Relaxed structures: Fm-3m KF(100) on Cm AlGa3N4(010) [wurtzite (11-20)]

4 cells of KF(100) on 1 of AlGa3N4(010), with [001] along [001]; the film is strained by +3.8% and −2.6% in the plane and +0.1% along its normal. The learned potential PET-MAD placed the film on the substrate, for up to three pairs of terminations. DFT then relaxed up to 6 Å on each side of the interface, with the rest of the substrate held and the rest of the film rigid, and the same atoms of each slab alone.

The strained slab of Fm-3m KF(100) alone (28 F and 28 K atoms), relaxed in r2SCAN+rVV10:
56
Lattice="5.4754 0 0 0.0009 10.2742 0 0 0 30.24" pbc="T T F"
F 0.48 0.241 7.21
K 3.218 0.241 7.192
K 0.481 2.809 7.192
F 3.218 2.809 7.21
F 0.48 5.378 7.21
K 3.219 5.378 7.192
K 0.481 7.947 7.192
F 3.218 7.946 7.21
K 0.481 0.241 9.838
F 3.217 0.241 9.831
F 0.48 2.81 9.831
K 3.219 2.809 9.838
K 0.481 5.378 9.838
F 3.218 5.378 9.831
F 0.48 7.947 9.831
K 3.219 7.947 9.838
F 0.481 0.241 12.479
K 3.219 0.241 12.479
K 0.481 2.809 12.479
F 3.219 2.809 12.479
F 0.481 5.378 12.479
K 3.219 5.378 12.479
K 0.482 7.946 12.479
F 3.219 7.946 12.479
K 0.481 0.241 15.12
F 3.219 0.241 15.12
F 0.481 2.809 15.12
K 3.219 2.809 15.12
K 0.481 5.378 15.12
F 3.219 5.378 15.12
F 0.482 7.946 15.12
K 3.219 7.946 15.12
F 0.481 0.241 17.762
K 3.219 0.241 17.762
K 0.481 2.809 17.762
F 3.219 2.809 17.762
F 0.481 5.378 17.762
K 3.219 5.378 17.762
K 0.482 7.946 17.762
F 3.219 7.946 17.762
K 0.491 0.248 20.405
F 3.215 0.246 20.415
F 0.477 2.815 20.415
K 3.229 2.816 20.405
K 0.492 5.385 20.405
F 3.215 5.383 20.415
F 0.477 7.952 20.415
K 3.23 7.953 20.405
F 0.479 0.24 23.027
K 3.219 0.24 23.049
K 0.481 2.809 23.049
F 3.217 2.808 23.027
F 0.48 5.377 23.027
K 3.219 5.377 23.049
K 0.482 7.946 23.049
F 3.218 7.945 23.027
